Relaxed crystal structures

Fe3GaTe2 (P63/mmc), relaxed in PBEsol:
{"group": "P6_3/mmc", "cell": {"a": 3.996, "c": 16.139}, "sites": [["Fe", "4e", 0, 0, 0.676], ["Fe", "2c", "1/3", "2/3", 0.25], ["Ga", "2d", "1/3", "2/3", 0.75], ["Te", "4f", "1/3", "2/3", 0.0947]]}

Fe2GaAs2 (Pm), relaxed in r2SCAN:
{"group": "Pm", "cell": {"a": 3.852, "b": 3.743, "c": 6.399, "beta": 91.52}, "sites": [["Fe", "1a", 0, 0, 0], ["Fe", "1b", 0.4398, 0.5, 0.0149], ["Ga", "1a", 0.9773, 0, 0.51], ["As", "1a", 0.4852, 0, 0.7633], ["As", "1b", 0.9414, 0.5, 0.2525]]}

Fe3Ga2Te3 (P-3m1), relaxed in r2SCAN:
{"group": "P-3m1", "cell": {"a": 4.102, "c": 25.677}, "sites": [["Fe", "2c", 0, 0, 0.1196], ["Fe", "2c", 0, 0, 0.2111], ["Fe", "2d", "1/3", "2/3", 0.1652], ["Ga", "2d", "1/3", "2/3", 0.8348], ["Ga", "2c", 0, 0, 0.4528], ["Te", "2d", "1/3", "2/3", 0.0651], ["Te", "2d", "1/3", "2/3", 0.2653], ["Te", "2d", "1/3", "2/3", 0.5957]]}

CuFe6Ga2Ge2Te6 (P-3m1), relaxed in r2SCAN:
{"group": "P-3m1", "cell": {"a": 4.105, "c": 25.34}, "sites": [["Cu", "1a", 0, 0, 0], ["Fe", "2c", 0, 0, 0.1154], ["Fe", "2c", 0, 0, 0.2102], ["Fe", "2d", "1/3", "2/3", 0.1602], ["Ge", "2d", "1/3", "2/3", 0.8373], ["Ga", "2c", 0, 0, 0.4521], ["Te", "2d", "1/3", "2/3", 0.0569], ["Te", "2d", "1/3", "2/3", 0.2637], ["Te", "2d", "1/3", "2/3", 0.5969]]}

Fe6Ga2GeAsTe6 (P3m1), relaxed in r2SCAN:
{"group": "P3m1", "cell": {"a": 4.07, "c": 25.787}, "sites": [["Fe", "1a", 0, 0, 0.1179], ["Fe", "1a", 0, 0, 0.2119], ["Fe", "1b", "1/3", "2/3", 0.1649], ["Ge", "1c", "2/3", "1/3", 0.1647], ["Te", "1b", "1/3", "2/3", 0.0636], ["Te", "1b", "1/3", "2/3", 0.2659], ["Te", "1c", "2/3", "1/3", 0.4042], ["Ga", "1a", 0, 0, 0.453], ["Ga", "1a", 0, 0, 0.5471], ["Te", "1b", "1/3", "2/3", 0.596], ["Te", "1c", "2/3", "1/3", 0.7345], ["Fe", "1a", 0, 0, 0.7881], ["Fe", "1c", "2/3", "1/3", 0.8363], ["As", "1b", "1/3", "2/3", 0.8369], ["Fe", "1a", 0, 0, 0.8848], ["Te", "1c", "2/3", "1/3", 0.9386]]}
